Relaxed surfaces of HfMo6S14Br2I4Cl6 (C2/m)

Miller indices refer to the conventional cell with roughly a = 21.8 Å, b = 12.9 Å, c = 9.6 Å, beta = 139.0°. A slab's termination, or an adsorbate's site, needn't be the most stable one. Unless it was free, the lattice is the bulk crystal's, which may come from another functional.

A (001) slab (4 Br, 12 Cl, 2 Hf, 8 I, 12 Mo and 28 S atoms), relaxed in r2SCAN+D4:
66
Lattice="12.627 0 0 -6.0326 11.0928 0 0 0 25.5622" pbc="T T F"
S 11.037 0.945 7.544
S 1.62 0.913 7.601
S 6.566 9.234 7.601
I 0.04 4.129 7.914
I 2.986 9.085 7.914
Cl 6.406 1.697 8.137
Cl 4.696 4.715 8.129
Cl 8.164 4.654 8.137
Br -2.669 9.093 8.06
S 0.086 7.456 8.388
Mo -0.006 1.58 9.221
Mo 5.204 10.344 9.221
S 2.508 1.431 9.337
S 10.107 1.498 9.25
S 6.535 8.206 9.337
Mo -4.716 10.31 9.258
Hf 6.405 3.699 9.502
S -2.435 6.047 10.042
S 2.558 5.986 10.046
S 0.118 10.343 10.042
Mo 0.059 5.897 10.15
Mo 1.442 8.224 10.15
Mo -1.259 8.255 10.141
S 12.577 0.03 10.985
Cl 4.697 2.735 11.062
Cl 8.086 2.7 11.093
Cl 6.436 5.659 11.062
Br -3.319 9.479 11.34
I -0.015 3.339 11.453
I 3.654 9.511 11.453
S 1.69 6.502 11.8
S -1.557 6.553 11.796
S 0.093 9.33 11.796
S 6.445 1.796 13.766
S 4.848 4.624 13.762
S 8.096 4.573 13.766
I 2.884 1.615 14.109
I 6.553 7.787 14.109
Br 9.857 1.647 14.222
Cl 0.102 5.467 14.5
Cl -1.547 8.426 14.469
Cl 1.841 8.391 14.5
S 12.621 0.003 14.577
Mo 5.096 2.902 15.412
Mo 7.798 2.871 15.421
Mo 6.48 5.229 15.412
S 6.42 0.783 15.52
S 3.981 5.14 15.516
S 8.974 5.079 15.52
Hf 0.134 7.427 16.06
S 0.003 2.92 16.226
S 4.031 9.695 16.226
Mo 1.335 0.782 16.341
Mo 11.254 0.816 16.304
Mo 6.545 9.546 16.341
S -3.568 9.628 16.312
S 6.453 3.671 17.174
Cl 1.843 6.411 17.433
Cl -1.625 6.472 17.425
Cl 0.132 9.429 17.425
Br 9.208 2.033 17.502
I 3.552 2.041 17.648
I 6.499 6.997 17.648
S -0.027 1.892 17.961
S -4.499 10.181 18.018
S 4.919 10.213 17.961

A (111) slab (6 Br, 18 Cl, 3 Hf, 12 I, 18 Mo and 42 S atoms), relaxed in r2SCAN+D4 with the first 58 atoms held:
99
Lattice="12.627 0 0 -0.3559 16.0918 0 0 0 30.6851" pbc="T T F"
I 0.096 1.242 11.832
Cl 4.719 1.879 11.893
Cl 8.126 1.909 11.852
S 6.228 8.871 11.918
Mo 1.42 5.905 12.249
Mo 11.342 5.883 12.28
S 1.424 14.281 12.749
S 10.811 14.25 12.789
Br 3.473 7.498 12.874
S 2.594 3.839 13.025
I 9.131 7.571 12.981
Cl 6.105 15.276 13.042
S 10.23 3.794 13.082
Mo 0.099 3.741 13.193
S 0.069 7.547 13.35
Hf 6.445 1.574 13.615
S -0.163 11.692 13.879
Mo -0.193 15.498 14.036
S 2.303 15.446 14.147
Cl 6.429 3.963 14.187
I 3.402 11.668 14.249
S 9.94 15.401 14.204
S 1.722 4.99 14.441
Br 9.06 11.741 14.356
S 11.11 4.958 14.48
Mo 1.191 13.357 14.95
Mo 11.113 13.335 14.981
Cl 8.17 1.268 15.336
S 6.305 10.368 15.312
Cl 4.763 1.239 15.377
I 0.166 1.905 15.397
S 6.282 13.673 15.695
S -0.137 11.455 15.887
I 6.335 7.131 16.184
Cl 1.738 7.797 16.205
Cl 10.957 7.768 16.245
S -0.16 14.76 16.27
Mo 4.954 11.771 16.632
Mo 7.659 11.793 16.601
S 4.778 4.047 17.141
S 8.018 4.078 17.101
Br 9.712 13.387 17.226
I 2.742 13.46 17.333
Cl 0.072 5.073 17.395
S 3.842 9.682 17.435
S 8.832 9.727 17.378
Mo 6.338 9.63 17.545
S 6.308 13.436 17.702
Hf 0.056 7.462 17.967
S 6.431 1.489 18.232
Mo 6.401 5.295 18.389
S 8.897 5.243 18.499
Cl 0.04 9.852 18.539
I 9.997 1.465 18.601
S 3.907 5.197 18.556
Br 3.028 1.538 18.708
S 4.721 10.847 18.833
S 7.961 10.878 18.793
Cl 1.634 11.908 7.987
Cl 10.625 11.916 7.988
S 4.596 8.378 8.436
S 7.786 8.396 8.396
Cl 12.423 9.087 8.721
Hf -0.183 11.434 9.435
S 6.222 5.793 9.534
Mo 6.201 9.589 9.711
S 8.725 9.524 9.799
I 9.796 5.784 9.891
S 3.674 9.493 9.856
Br 2.819 5.856 10.002
I 6.188 12.21 10.014
Cl -0.204 13.775 10.257
Mo 4.87 7.434 10.628
Mo 7.583 7.45 10.598
S 0.066 4.479 10.961
S 0.038 7.784 11.342
Cl 10.792 10.93 11.338
Cl 1.505 10.953 11.318
S 6.245 5.535 11.532
Mo 5.08 3.139 19.334
Mo 7.786 3.161 19.303
S 0.266 0.159 19.52
Cl 1.795 7.115 19.681
Cl 10.998 7.071 19.728
I 6.388 7.789 19.749
S 0.252 3.475 20.068
S 6.458 1.27 20.254
S 6.434 4.564 20.627
Mo 1.625 1.533 20.881
Mo 11.55 1.516 20.917
I -0.046 12.788 21.254
S 2.437 15.497 21.476
S 10.073 15.471 21.546
Br 3.648 3.129 21.584
I 9.366 3.208 21.693
Mo -0.057 15.403 21.668
S 0.281 3.117 22.064
S 1.942 0.423 23.005
S 11.309 0.404 23.054

A (11-1) slab (4 Br, 12 Cl, 2 Hf, 8 I, 12 Mo and 28 S atoms), relaxed in r2SCAN+D4 with the first 24 atoms held:
66
Lattice="9.7175 0 0 -0.2676 12.6242 0 0 0 28.8198" pbc="T T F"
S 6.919 2.394 11.868
S 6.686 10.028 11.853
Mo 6.827 12.525 11.865
S 4.497 12.509 12.196
I -0.1 12.518 12.531
Cl 0.298 4.52 13.129
Cl 0.275 7.928 13.138
Hf 8.301 6.21 13.62
Cl 6.609 4.492 14.103
Cl 6.587 7.9 14.111
I 6.717 12.526 14.709
S 2.12 12.535 15.044
S 0.199 2.392 15.388
S -0.034 10.026 15.373
Mo -0.209 12.519 15.375
S 4.128 6.108 15.595
I 3.711 9.666 15.737
Br 3.795 2.697 15.85
Cl 8.85 6.206 16.015
S 2.224 6.094 16.274
Mo 1.837 1.253 16.894
Mo 1.589 11.173 16.888
S 9.178 1.505 17.047
S 8.929 10.889 17.037
I 9.501 6.281 5.964
S 3.446 6.328 7.801
S 1.421 3.814 8.169
Mo 1.168 6.297 8.236
S 1.347 8.786 8.174
S 5.354 12.53 8.41
I 5.171 3.497 8.547
Br 4.94 9.098 8.636
S 3.34 12.512 9.005
Cl 0.726 12.461 9.36
Mo 3.012 4.965 9.692
Mo 2.973 7.675 9.691
S 0.626 4.619 9.85
S 0.581 7.956 9.856
S 7.686 1.521 10.214
S 7.428 10.922 10.2
Mo 5.299 1.245 10.348
Mo 5.044 11.175 10.339
S 4.655 6.345 10.959
Cl 7.763 6.209 11.208
Br 3.086 9.728 11.379
I 3.193 2.762 11.506
S 2.757 6.32 11.655
S 6.301 4.506 17.392
S 6.259 7.814 17.438
Mo 3.91 4.753 17.555
Mo 3.872 7.461 17.564
S 3.241 12.54 18.157
Cl 6.358 12.521 18.374
Br 1.952 3.314 18.601
I 1.722 8.937 18.699
S 1.35 12.512 18.86
Mo 5.709 6.128 19.033
S 5.55 3.631 19.061
S 5.444 8.612 19.112
S 3.427 6.09 19.447
Cl 8.571 10.913 20.244
Hf 6.689 12.399 20.76
Cl 4.961 1.094 21.056
I 7.151 6.135 21.24
Cl 8.382 1.441 21.562
Cl 5.797 10.707 22.124

A (11-2) slab (6 Br, 18 Cl, 3 Hf, 12 I, 18 Mo and 42 S atoms), relaxed in r2SCAN+D4 with the first 52 atoms held:
99
Lattice="12.627 0 0 -5.8266 19.5258 0 0 0 29.3309" pbc="T T F"
S 0.162 7.605 11.987
S 9.132 9.887 12.034
S 4.142 9.958 12.021
Mo 6.638 10.071 11.974
Cl 2.082 13.343 12.034
Cl -1.326 13.392 12.024
S 1.723 3.405 12.43
S 11.111 3.455 12.421
Br 9.36 6.368 12.934
S 0.575 17.843 12.899
I 3.702 6.351 13.062
S 6.605 8.029 13.141
Hf 0.356 11.965 13.11
S 6.734 15.901 13.079
I -2.99 17.578 13.158
S 0.137 6.086 13.321
Br 3.979 17.561 13.286
S 8.055 0.948 13.799
S 4.815 0.998 13.79
Cl 2.037 10.537 14.196
Cl -1.37 10.586 14.186
Mo 6.701 13.858 14.246
S -3.43 13.971 14.199
S 4.207 14.043 14.186
S 0.549 16.324 14.233
Cl 0.134 1.542 14.674
I 6.635 11.019 14.657
Mo 1.926 18.328 14.816
Mo -0.779 18.365 14.808
Mo -4.542 16.061 14.999
Mo 5.38 16.098 14.99
I 6.498 3.881 15.15
Cl 0.372 13.358 15.133
S 3.936 0.929 15.608
S 8.926 0.858 15.62
Mo 6.432 1.042 15.561
Cl 1.876 4.314 15.621
Cl 11.095 4.363 15.611
S 6.757 18.102 15.573
S 8.318 13.902 16.017
S 5.078 13.952 16.008
S 0.369 8.814 16.486
Br 3.327 16.865 16.521
I -2.33 16.848 16.649
Hf 0.15 2.936 16.697
S 6.528 6.872 16.666
I 9.431 8.549 16.745
S 0.572 18.525 16.728
Br 3.773 8.532 16.873
S 6.731 16.583 16.907
S 2.022 11.445 17.385
S -1.218 11.495 17.377
Cl 6.369 0.312 7.709
Cl 4.785 3.343 8.628
Cl 8.093 3.254 8.582
I 0.083 1.097 9.333
S 6.606 7.369 9.312
Hf 6.415 1.759 9.549
S 0.139 5.305 9.477
I 3.038 7.088 9.572
Br 9.998 7.049 9.697
S 5.02 10.018 10.21
S 8.261 9.965 10.219
S 2.622 3.479 10.615
S 10.227 3.541 10.602
S 6.576 5.807 10.604
Cl 8.138 0.42 10.725
Cl 4.639 0.473 10.721
Mo 0.109 3.341 10.71
Cl 0.354 10.557 11.143
Mo 7.956 7.818 11.229
Mo 5.254 7.859 11.22
Mo -1.213 5.592 11.4
Mo 1.489 5.558 11.408
I 6.688 12.918 11.567
Cl 6.447 3.166 11.785
Cl 1.84 1.571 17.805
Cl 11.035 1.624 17.791
Mo 6.497 4.824 17.819
S 9.014 4.921 17.791
S 3.981 5.001 17.776
S 0.347 7.275 17.808
I 6.445 2.005 18.245
Mo -0.98 9.313 18.391
Mo 1.717 9.28 18.4
Mo 7.889 7.022 18.568
Mo 5.17 7.064 18.56
Cl 0.151 4.422 18.693
S 6.558 9.09 19.105
Mo 0.397 11.522 19.125
S 2.878 11.322 19.228
S -2.086 11.383 19.215
S 4.883 4.923 19.584
S 8.102 4.87 19.595
Br 3.107 7.807 20.099
I 10.125 7.757 20.221
S 0.368 9.54 20.328
S 6.53 7.593 20.461
I 0.418 13.536 20.86

A (10-1) slab (6 Br, 18 Cl, 3 Hf, 12 I, 18 Mo and 42 S atoms), relaxed in r2SCAN+D4 with the first 58 atoms held:
99
Lattice="12.9049 0 0 0 15.7693 0 0 0 30.6523" pbc="T T F"
Cl 4.748 9.621 11.846
Cl 8.157 9.621 11.846
S 6.452 2.763 11.868
Br 0 10.257 11.928
Mo 1.354 5.774 12.267
Mo 11.551 5.774 12.267
S 1.617 13.187 12.71
S 11.288 13.187 12.71
I 3.583 4.107 12.965
I 9.322 4.107 12.965
Cl 6.452 12.335 13.003
S 2.495 7.858 13.051
S 10.41 7.858 13.051
Mo 0 7.927 13.186
S 0 4.123 13.359
Hf 6.452 9.946 13.585
S 0 0 13.812
Mo 0 11.965 13.984
S 2.495 12.034 14.119
S 10.41 12.034 14.119
I 3.583 0.016 14.205
I 9.322 0.016 14.205
Cl 6.452 7.557 14.167
S 1.617 6.705 14.461
S 11.288 6.705 14.461
Mo 1.354 14.118 14.903
Mo 11.551 14.118 14.903
Br 0 9.635 15.243
S 6.452 1.359 15.303
Cl 4.748 10.271 15.325
Cl 8.157 10.271 15.325
S 6.452 13.829 15.698
S 0 0.239 15.818
Cl 1.704 3.797 16.191
Cl 11.201 3.797 16.191
S 0 12.709 16.214
Br 6.452 4.433 16.274
Mo 5.098 15.72 16.613
Mo 7.807 15.72 16.613
S 4.835 7.364 17.055
S 8.07 7.364 17.055
Cl 0 6.512 17.349
I 2.87 14.053 17.311
I 10.035 14.053 17.311
S 3.957 2.034 17.397
S 8.948 2.034 17.397
Mo 6.452 2.104 17.532
S 6.452 14.069 17.705
Hf 0 4.123 17.931
S 6.452 9.946 18.157
Mo 6.452 6.141 18.33
Cl 0 1.734 18.513
S 3.957 6.211 18.465
S 8.948 6.211 18.465
I 2.87 9.962 18.551
I 10.035 9.962 18.551
S 4.835 0.882 18.807
S 8.07 0.882 18.807
Cl 1.81 15.606 7.962
Cl 11.095 15.606 7.962
S 4.857 3.236 8.368
S 8.048 3.236 8.368
Cl 0 2.685 8.685
Hf 0 0.344 9.405
S 6.452 5.838 9.471
Mo 6.452 2.042 9.665
S 3.921 2.123 9.78
S 8.984 2.123 9.78
I 2.876 5.86 9.863
I 10.029 5.86 9.863
Br 6.452 15.396 9.956
Cl 0 13.785 10.273
Mo 5.094 4.193 10.56
Mo 7.811 4.193 10.56
S 0 7.182 10.958
Cl 1.675 0.853 11.291
Cl 11.23 0.853 11.291
S 0 3.891 11.349
S 6.452 6.099 11.468
Mo 5.097 8.284 19.249
Mo 7.808 8.284 19.249
S 0 11.304 19.521
Br 6.452 3.82 19.588
Cl 1.705 4.519 19.673
Cl 11.2 4.519 19.673
S 0 7.981 20.056
S 6.452 10.164 20.18
S 6.452 6.878 20.564
Mo 1.352 9.929 20.891
Mo 11.553 9.929 20.891
Br 0 14.555 21.317
S 2.501 12.063 21.513
S 10.404 12.063 21.513
I 3.539 8.238 21.65
I 9.366 8.238 21.65
Mo 0 12.142 21.671
S 0 8.332 22.055
S 1.629 11.031 23.023
S 11.276 11.031 23.023

A (110) slab (4 Br, 12 Cl, 2 Hf, 8 I, 12 Mo and 28 S atoms), relaxed in r2SCAN+D4 with the first 38 atoms held:
66
Lattice="9.6196 0 0 1.4307 9.6116 0 0 0 34.5094" pbc="T T F"
Mo 5.84 2.944 12.751
Mo 4.087 5.003 12.789
S 3.459 2.694 12.88
S 6.42 5.213 12.979
I 5.924 0.11 13.191
Br 1.497 5.494 13.234
S 1.484 9.132 13.162
I 7.988 2.735 14.606
S 4.239 3.325 14.635
Br 4.226 6.963 14.564
S 8.922 7.244 14.819
S 0.833 0.151 14.918
Mo 1.636 7.454 15.008
Mo 9.502 9.513 15.046
S 1.484 5.782 16.861
S 7.865 9.579 16.934
Cl 3.36 0.112 17.065
Cl 1.15 2.706 17.115
Mo 9.502 7.695 17.054
S 2.264 7.591 17.315
S 8.35 0.445 17.366
I 7.355 5.869 17.445
Cl 4.572 3.375 17.721
Hf 2.861 1.897 18.681
Cl 1.15 0.418 19.641
I 9.419 7.536 19.918
S 6.992 3.349 19.996
S 4.89 5.814 20.047
Cl 4.572 1.087 20.247
Cl 2.363 3.681 20.298
Mo 7.271 5.711 20.309
S 8.908 3.826 20.429
S 5.67 7.623 20.501
Mo 7.271 3.892 22.316
S 4.89 3.643 22.444
Mo 5.518 5.952 22.354
S 7.851 6.161 22.544
S 1.484 0.469 22.727
Cl 3.549 8.687 8.099
Cl 9.255 1.761 8.163
Cl 2.973 2.344 8.867
I 7.48 6.266 9.332
Hf 1.249 0.725 9.553
S 5.584 2.448 10.384
Cl 10.584 8.744 10.375
S 3.471 4.877 10.455
Mo 5.836 4.795 10.751
S 7.493 2.926 10.934
S 4.236 6.69 10.996
Cl 0.681 2.372 11.435
Cl 4.327 9.594 11.372
I 7.343 1.036 22.6
Br 2.896 6.434 22.655
I 9.381 3.615 24.219
S 5.677 4.277 24.205
Br 5.572 7.882 24.171
S 10.218 8.088 24.188
Mo 9.376 0.745 24.53
Mo 2.935 8.295 24.493
S 2.135 0.985 24.585
S 2.617 6.512 26.194
S 7.601 0.681 26.263
Mo 10.685 8.444 26.428
S 9.465 1.163 26.919
S 3.408 8.261 26.87
I 9.282 7.216 28.37

A (110) slab (4 Br, 12 Cl, 2 Hf, 8 I, 12 Mo and 28 S atoms), relaxed in r2SCAN+D4 with the first 38 atoms held:
66
Lattice="9.6196 0 0 1.4307 9.6116 0 0 0 34.5094" pbc="T T F"
Mo 5.84 2.944 12.751
Mo 4.087 5.003 12.789
S 3.459 2.694 12.88
S 6.42 5.213 12.979
I 5.924 0.11 13.191
Br 1.497 5.494 13.234
S 1.484 9.132 13.162
I 7.988 2.735 14.606
S 4.239 3.325 14.635
Br 4.226 6.963 14.564
S 8.922 7.244 14.819
S 0.833 0.151 14.918
Mo 1.636 7.454 15.008
Mo 9.502 9.513 15.046
S 1.484 5.782 16.861
S 7.865 9.579 16.934
Cl 3.36 0.112 17.065
Cl 1.15 2.706 17.115
Mo 9.502 7.695 17.054
S 2.264 7.591 17.315
S 8.35 0.445 17.366
I 7.355 5.869 17.445
Cl 4.572 3.375 17.721
Hf 2.861 1.897 18.681
Cl 1.15 0.418 19.641
I 9.419 7.536 19.918
S 6.992 3.349 19.996
S 4.89 5.814 20.047
Cl 4.572 1.087 20.247
Cl 2.363 3.681 20.298
Mo 7.271 5.711 20.309
S 8.908 3.826 20.429
S 5.67 7.623 20.501
Mo 7.271 3.892 22.316
S 4.89 3.643 22.444
Mo 5.518 5.952 22.354
S 7.851 6.161 22.544
S 1.484 0.469 22.727
Cl 3.542 8.693 8.095
Cl 9.258 1.777 8.158
Cl 2.977 2.35 8.841
I 7.486 6.249 9.328
Hf 1.254 0.74 9.549
S 5.577 2.441 10.39
Cl 10.586 8.761 10.369
S 3.473 4.872 10.454
Mo 5.838 4.785 10.752
S 7.491 2.912 10.929
S 4.234 6.687 10.992
Cl 0.697 2.398 11.423
Cl 4.337 9.602 11.356
I 7.342 1.038 22.611
Br 2.897 6.433 22.663
I 9.384 3.62 24.217
S 5.678 4.277 24.204
Br 5.576 7.883 24.168
S 10.221 8.093 24.207
Mo 9.383 0.751 24.536
Mo 2.94 8.3 24.498
S 2.142 0.991 24.58
S 2.627 6.524 26.207
S 7.618 0.695 26.278
Mo 10.702 8.459 26.443
S 9.486 1.181 26.922
S 3.427 8.274 26.872
I 9.357 7.281 28.457

A (21-1) slab (6 Br, 18 Cl, 3 Hf, 12 I, 18 Mo and 42 S atoms), relaxed in r2SCAN+D4 with the first 59 atoms held:
99
Lattice="14.5322 0 0 -1.8941 15.9839 0 0 0 30.9898" pbc="T T F"
Cl 11.858 15.545 12.076
Mo 11.259 9.873 12.363
I 8.329 5.528 12.489
S 6.726 14.959 12.614
S 11.798 2.162 12.746
Br -0.654 10.1 12.673
S 7.909 2.218 12.823
Cl 3.109 10.206 12.818
S 1.848 2.37 13.03
Cl 6.152 8.461 13.318
Mo 9.821 1.002 13.455
S -0.54 13.778 13.477
S 9.517 8.739 13.551
Hf 5.372 10.774 13.595
S 1.227 12.81 13.64
Mo 2.817 4.563 13.736
S 11.284 7.77 13.714
Cl 4.592 13.088 13.872
S 10.79 3.195 14.16
S 4.729 3.347 14.368
S 0.84 3.403 14.444
Cl 7.635 11.342 14.373
Br 11.398 11.449 14.518
S 4.018 6.59 14.576
I 4.309 0.037 14.702
Mo -0.515 11.675 14.828
Cl 13.418 6.003 15.115
I 9.681 15.445 15.123
Mo 2.817 2.376 15.334
S 2.251 6.141 15.45
S 1.227 10.198 15.548
Mo 0.661 13.963 15.664
I 8.329 0.894 15.875
Cl 4.592 10.336 15.884
Mo 3.993 4.664 16.17
I 1.063 0.319 16.296
S -0.54 9.75 16.422
Br 6.612 4.891 16.48
Cl 10.376 4.997 16.626
S 2.638 12.936 16.554
S -1.252 12.993 16.63
S 7.22 13.144 16.838
Cl 13.418 3.252 17.126
S 6.726 8.569 17.284
Mo 0.661 11.777 17.262
S 2.251 3.53 17.359
Hf 12.638 5.565 17.403
S 8.493 7.6 17.447
S 4.018 2.561 17.521
Mo 8.189 15.337 17.543
Cl 11.858 7.878 17.68
S 1.629 13.97 17.968
Cl 0.368 6.133 18.18
S 10.101 14.121 18.175
Br 4.132 6.239 18.325
S 6.212 14.177 18.252
S 11.284 1.38 18.384
I 9.681 10.811 18.509
Mo 6.751 6.466 18.635
I 10.263 10.646 7.469
Cl 0.863 0.923 7.673
Cl 10.437 15.889 9.123
S 9.19 7.565 9.214
Cl -1.235 13.846 9.41
Hf 0.19 0.21 9.81
S 10.323 2.059 9.778
S 8.55 3.073 9.756
Br 6.555 0.166 10.024
Mo 10.066 9.79 9.952
Cl 14.175 2.545 10.511
S 11.979 8.602 10.505
S 8.101 8.588 10.586
S 11.289 11.81 10.784
Cl 2.412 0.4 10.868
I 11.615 5.252 10.933
Mo 8.632 0.926 11.037
I 3.137 5.298 11.233
Cl 6.12 11.293 11.352
Mo 10.094 7.584 11.525
S 9.509 11.363 11.65
S 8.49 15.428 11.702
Mo 9.829 3.202 11.864
Mo 8.185 13.133 19.131
S 9.532 0.91 19.29
S 8.51 4.963 19.332
Mo 7.927 8.753 19.463
Cl 11.857 5.046 19.683
I 0.116 11.104 19.788
Mo 9.387 15.415 19.955
I 6.395 11.086 20.054
S 6.728 4.562 20.229
S 9.94 7.751 20.357
S 6.053 7.739 20.503
Br 13.367 0.209 20.964
Mo 7.98 6.558 21.034
S 7.706 14.271 21.203
S 9.462 13.267 21.281
S 8.874 8.763 21.761
I 7.715 5.765 23.562

A (20-3) slab (8 Br, 24 Cl, 4 Hf, 16 I, 24 Mo and 56 S atoms), relaxed in r2SCAN+D4 with the first 61 atoms held:
132
Lattice="12.9049 0 0 -6.4524 26.0799 0 0 0 28.5751" pbc="T T F"
Hf 0 21.062 11.789
Mo 6.452 23.119 11.846
S -3.957 23.21 11.967
S 3.957 23.21 11.967
I -2.87 15.201 12.15
I 2.87 15.201 12.15
S 6.452 2.351 12.285
Mo -5.098 25.396 12.393
Mo 5.098 25.396 12.393
S 6.452 15.282 12.536
Br 6.452 5.543 12.73
Cl 1.704 4.903 12.755
Cl 11.201 4.903 12.755
Cl 0 18.803 12.76
S 0 1.332 12.98
S 4.835 8.563 13.013
S 8.07 8.563 13.013
S 4.835 18.012 13.192
S 8.07 18.012 13.192
S 0 25.243 13.225
Cl 0 7.772 13.445
Cl -1.704 21.673 13.45
Cl 1.704 21.673 13.45
Br 6.452 21.032 13.475
S 6.452 11.293 13.669
Mo 5.098 1.18 13.812
Mo 7.807 1.18 13.812
S 6.452 24.225 13.92
I 2.87 11.374 14.055
I 10.035 11.374 14.055
S 3.957 3.365 14.238
S 8.948 3.365 14.238
Mo 6.452 3.456 14.359
Hf 0 5.513 14.416
Mo 6.452 7.57 14.473
S 3.957 7.661 14.595
S 8.948 7.661 14.595
I -3.583 25.733 14.778
I 3.583 25.733 14.778
S 0 12.882 14.913
Mo 5.098 9.847 15.021
Mo 7.807 9.847 15.021
S 0 25.813 15.164
Cl 0 3.255 15.388
Cl 4.748 15.434 15.383
Cl 8.157 15.434 15.383
Br 0 16.074 15.358
S 6.452 11.863 15.608
S -1.617 19.094 15.64
S 1.617 19.094 15.64
S 4.835 2.463 15.82
S 8.07 2.463 15.82
S 0 9.694 15.853
Br 6.452 5.483 16.102
Cl 1.704 6.124 16.077
Cl 11.201 6.124 16.077
Cl 6.452 18.303 16.072
S 0 21.824 16.297
Mo -1.354 11.711 16.44
Mo 1.354 11.711 16.44
S 6.452 8.676 16.548
S -1.604 13.575 7.729
S 1.604 13.575 7.729
Cl 4.646 10.217 7.852
Cl 8.259 10.217 7.852
Cl 6.452 13.136 8.158
S 0 16.303 8.421
I -3.579 16.392 8.801
I 3.579 16.392 8.801
Hf 6.452 10.912 9.232
Mo 0 12.587 9.176
S -2.535 12.687 9.299
S 2.535 12.687 9.299
S 6.452 17.893 9.658
Br 0 10.227 9.751
Mo -1.358 14.85 9.752
Mo 1.358 14.85 9.752
Br 6.452 21.106 10.109
Cl -1.71 20.492 10.171
Cl 1.71 20.492 10.171
Cl 6.452 8.748 10.423
S 0 16.873 10.354
S -4.832 24.111 10.393
S 4.832 24.111 10.393
S 6.452 14.713 10.593
Cl 0 23.362 10.909
S 0 0.755 11.045
Cl 4.779 11.719 10.996
Cl 8.126 11.719 10.996
S 0 13.611 11.247
Mo 5.1 16.724 11.186
Mo 7.805 16.724 11.186
I 3.571 0.862 11.434
I 9.334 0.862 11.434
S -3.954 18.92 11.612
S 3.954 18.92 11.612
Mo 6.452 18.997 11.732
I -3.593 21.744 16.476
I 3.593 21.744 16.476
S -2.513 13.907 16.883
S 2.513 13.907 16.883
Mo 0 13.987 16.983
Hf 6.452 16.001 17.106
Mo 0 18.093 17.096
S 6.452 23.265 17.14
S -2.501 18.183 17.216
S 2.501 18.183 17.216
I 3.561 10.169 17.404
I 9.343 10.169 17.404
Mo -1.356 20.362 17.633
Mo 1.356 20.362 17.633
S 0 10.274 17.789
Br 0 0.741 18.061
Cl 6.452 13.809 18.082
S 0 22.376 18.248
S -1.61 12.995 18.443
S 1.61 12.995 18.443
S 6.452 20.162 18.433
Br 0 16.025 18.727
Cl 4.744 16.741 18.704
Cl 8.161 16.741 18.704
Mo -5.101 22.253 18.787
Mo 5.101 22.253 18.787
S -3.95 24.473 18.889
S 3.95 24.473 18.889
Mo 6.452 24.59 19.025
S 0 19.204 19.177
I -2.942 20.774 19.953
I 2.942 20.774 19.953
S 6.452 20.984 20.296
S -4.822 23.825 20.599
S 4.822 23.825 20.599

A (13-2) slab (8 Br, 24 Cl, 4 Hf, 16 I, 24 Mo and 56 S atoms), relaxed in r2SCAN+D4 with the first 90 atoms held:
132
Lattice="9.7175 0 0 -1.9516 32.2737 0 0 0 31.22" pbc="T T F"
Cl 8.844 4.588 11.936
S 2.712 15.668 11.918
S 3.819 31.184 11.934
Mo 0.173 20.894 12.047
Cl 7.433 15.857 12.306
S 7.513 20.651 12.256
S 8.5 12 12.546
Mo 3.994 28.754 12.489
S 0.808 15.806 12.583
Cl 8.867 1.265 12.689
Br 0.257 25.916 12.652
Hf 7.153 3.021 12.79
S 0.971 9.505 12.766
S 1.665 28.812 12.815
Cl 5.438 4.778 12.891
Br 2.379 12.4 12.929
S 1.828 22.51 12.997
S 3.853 26.316 13.034
Mo 8.359 9.563 13.091
I 6.785 28.895 13.14
S 4.84 17.665 13.325
Cl 4.92 22.459 13.275
Mo 2.463 17.423 13.533
Cl 5.461 1.455 13.644
S 8.535 7.132 13.646
S -0.076 22.648 13.662
S 4.859 14.505 14.038
I 2.562 6.863 14.082
Mo 2.483 14.785 14.132
Mo 0.42 11.226 14.268
I 0.341 19.149 14.318
S 7.762 11.506 14.362
S 2.979 3.363 14.738
S 4.086 18.879 14.754
Cl 7.16 24.556 14.756
Mo 0.44 8.589 14.867
Cl 7.701 3.552 15.125
S 7.781 8.346 15.075
Mo 4.262 16.448 15.309
I 3.885 29.389 15.26
S 1.075 3.501 15.403
S 6.816 31.969 15.366
Br 0.525 13.611 15.472
Cl 7.183 21.233 15.509
S 1.932 16.506 15.634
Hf 5.469 22.99 15.61
S -0.713 29.473 15.586
Br 2.647 0.095 15.748
Cl 3.754 24.746 15.711
S 2.096 10.205 15.817
S 4.121 14.011 15.854
Mo 6.676 29.531 15.911
I 7.053 16.59 15.959
S 5.108 5.36 16.145
Cl 5.188 10.154 16.095
Mo 2.731 5.117 16.353
S 0.192 10.343 16.482
Cl 3.777 21.423 16.464
S 6.851 27.101 16.466
S 5.127 2.2 16.858
I 0.878 26.831 16.902
Mo 2.751 2.48 16.952
I 0.609 6.843 17.138
Mo -1.263 31.195 17.088
S 6.078 31.475 17.182
S 4.354 6.573 17.574
Cl 7.428 12.251 17.576
S 1.295 23.332 17.558
Mo -1.244 28.557 17.687
Cl 6.017 23.52 17.945
S 6.097 28.314 17.895
Mo 4.529 4.143 18.129
I 4.152 17.084 18.08
S 7.084 19.663 18.186
S -0.609 23.469 18.223
Br 0.792 1.306 18.291
Cl 7.451 8.928 18.329
Hf 5.736 10.685 18.43
S -0.445 17.168 18.405
S 2.2 4.201 18.454
Cl 4.022 12.441 18.531
Br 0.963 20.063 18.568
S 0.412 30.174 18.637
S 4.389 1.706 18.674
Mo 6.943 17.226 18.731
S 3.424 25.329 18.964
Mo 1.047 25.086 19.173
Cl 4.044 9.118 19.284
S 7.118 14.796 19.286
S -1.492 30.311 19.302
Cl 6.326 15.323 7.573
I 6.69 21.219 8.134
S 2.336 28.017 9.1
Cl -0.84 17.075 9.336
S -1.428 24.259 9.653
Cl 8.554 13.734 9.815
Hf 6.945 15.546 9.832
S 0.648 21.768 9.904
S 0.463 28.099 9.854
Cl 5.484 17.561 10.124
Br 2.131 24.706 10.11
Mo 8.08 21.817 10.287
S 4.534 29.965 10.484
Cl 6.439 2.312 10.594
I 0.47 31.735 10.634
Cl 5.156 14.079 10.673
I 7.099 9.044 10.84
Mo 2.17 29.732 10.759
S 8.287 19.378 10.855
S 4.579 26.814 11.217
I 2.308 19.187 11.264
Mo 2.201 27.076 11.32
Mo 0.15 23.512 11.432
S 7.471 23.808 11.456
S 3.453 22.11 19.673
Mo 1.058 22.441 19.768
Mo -0.984 18.894 19.903
S 6.358 19.163 20.007
I -1.108 26.784 19.952
I 5.768 4.709 20.398
S 2.653 26.513 20.424
I 0.744 14.228 20.55
Mo -0.95 16.238 20.454
Cl 6.453 11.343 20.652
S 6.404 16.016 20.738
Mo 2.876 24.076 20.899
Br -0.906 21.293 21.109
S 0.591 24.176 21.317
S 0.77 17.875 21.362
S 2.667 21.676 21.497
S 8.612 17.948 22.12
I 4.779 24.485 22.729
